Relaxed crystal structures

Mn2Co3Ge (P63/mmc), relaxed in PBE:
{"group": "P6_3/mmc", "cell": {"a": 4.804, "c": 7.311}, "sites": [["Mn", "4f", "1/3", "2/3", 0.0733], ["Ge", "2a", 0, 0, 0], ["Co", "6h", 0.8239, 0.6478, 0.25]]}

HfFe2 (P63/mmc), relaxed in PBE:
{"group": "P6_3/mmc", "cell": {"a": 4.948, "c": 8.037}, "sites": [["Hf", "4f", "1/3", "2/3", 0.062], ["Fe", "2a", 0, 0, 0], ["Fe", "6h", 0.8319, 0.6638, 0.25]]}

CaCo2 (P63/mmc), relaxed in PBE:
{"group": "P6_3/mmc", "cell": {"a": 5.082, "c": 8.44}, "sites": [["Ca", "4f", "1/3", "2/3", 0.0636], ["Co", "2a", 0, 0, 0], ["Co", "6h", 0.8351, 0.6702, 0.25]]}

Y2FeCo3 (P63/mmc), relaxed in PBE:
{"group": "P6_3/mmc", "cell": {"a": 5.185, "c": 8.11}, "sites": [["Y", "4f", "1/3", "2/3", 0.0612], ["Fe", "2a", 0, 0, 0], ["Co", "6h", 0.8338, 0.6676, 0.25]]}

Mg2FeCo3 (P63/mmc), relaxed in PBE:
{"group": "P6_3/mmc", "cell": {"a": 4.879, "c": 7.828}, "sites": [["Mg", "4f", "1/3", "2/3", 0.0636], ["Fe", "2a", 0, 0, 0], ["Co", "6h", 0.8293, 0.6586, 0.25]]}

Mg2CoNi3 (P63/mmc), relaxed in PBE:
{"group": "P6_3/mmc", "cell": {"a": 4.842, "c": 7.807}, "sites": [["Mg", "4f", "1/3", "2/3", 0.0628], ["Co", "2a", 0, 0, 0], ["Ni", "6h", 0.8309, 0.6618, 0.25]]}

FeBe (P63/mmc), relaxed in PBE:
{"group": "P6_3/mmc", "cell": {"a": 4.291, "c": 7.004}, "sites": [["Fe", "4f", "1/3", "2/3", 0.05], ["Fe", "2a", 0, 0, 0], ["Be", "6h", 0.8294, 0.6588, 0.25]]}

Mg2MnCo3 (P63/mmc), relaxed in PBE:
{"group": "P6_3/mmc", "cell": {"a": 4.874, "c": 7.798}, "sites": [["Mg", "4f", "1/3", "2/3", 0.0668], ["Mn", "2a", 0, 0, 0], ["Co", "6h", 0.8273, 0.6546, 0.25]]}
